Relaxed crystal structures

K2Pb2Te3 (I213), relaxed in r2SCAN+rVV10:
{"group": "I2_13", "cell": {"a": 9.967}, "sites": [["K", "8a", 0.1633, 0.1633, 0.1633], ["Pb", "8a", 0.9087, 0.9087, 0.9087], ["Te", "12b", 0.852, 0, 0.25]]}
